Relaxed point defects in La3Co2Ga3 (Cmcm)

Each is one defect in a periodic cell, named by the atoms that it adds and removes. Nearby atoms may have rearranged, and its site needn't be the most stable one. Unless it was free, the lattice is the bulk crystal's, which may come from another functional.

One interstitial H atom (Co16Ga24HLa24), relaxed in r2SCAN with the lattice free:
65
Lattice="-9.1663 0.0101 0 -4.5851 -10.4731 0.0001 11.4628 26.1829 14.6355" pbc="T T T"
Ga -9.188 -9.26 0.519
Ga -4.613 -9.224 0.534
Ga -6.903 -3.983 0.561
Ga -2.315 -3.981 0.556
Co -11.523 -8.322 1.174
Co -6.922 -8.335 1.174
Co -4.644 -3.071 1.203
Co -9.227 -3.026 1.197
La -9.192 -6.389 1.626
La -4.604 -6.28 1.619
La -6.895 -1.01 1.608
La -2.306 -1.012 1.605
Ga -4.627 -2.427 3.653
Ga -9.204 -2.256 3.653
La -4.621 0.738 3.653
La -0.025 0.826 3.653
Ga -6.894 2.804 3.653
Ga -2.331 2.79 3.653
H -4.621 5.258 3.653
La -2.429 6.068 3.653
La 2.352 6.071 3.653
La -4.607 4.084 5.679
La -0.019 4.194 5.686
La -2.31 9.463 5.697
La 2.279 9.461 5.7
Co -2.337 2.138 6.132
Co -6.938 2.151 6.131
Co -4.642 7.447 6.108
Co -0.059 7.402 6.102
Ga -2.318 6.49 6.745
Ga 2.27 6.493 6.749
Ga -0.018 11.686 6.787
Ga 4.557 11.722 6.771
Ga -6.875 3.979 7.873
Ga -2.294 3.966 7.876
Ga -4.581 9.222 7.879
Ga 0.003 9.204 7.872
Co -2.259 8.294 8.498
Co 2.33 8.293 8.515
Co 4.617 13.538 8.528
Co 0.034 13.513 8.571
La -4.59 6.253 8.904
La -0.005 6.252 8.911
La -2.301 11.501 8.938
La 2.293 11.486 8.943
Ga 2.303 18.117 10.931
La -4.561 9.703 10.971
La 0.01 9.689 10.967
Ga 0.01 12.881 11.01
Ga 4.604 12.891 10.978
La -2.268 14.939 10.97
La 2.302 14.926 10.974
Ga 6.896 18.128 10.962
La -0.008 16.737 13.003
La 4.585 16.723 12.998
La 2.288 21.962 13.036
La 6.872 21.961 13.03
Co 2.326 18.749 13.369
Co 6.91 18.775 13.413
Co 4.619 24.004 13.443
Co 9.208 24.003 13.425
Ga 0.003 19.688 14.068
Ga 4.584 19.676 14.065
Ga 2.297 24.931 14.062
Ga 6.881 24.913 14.068
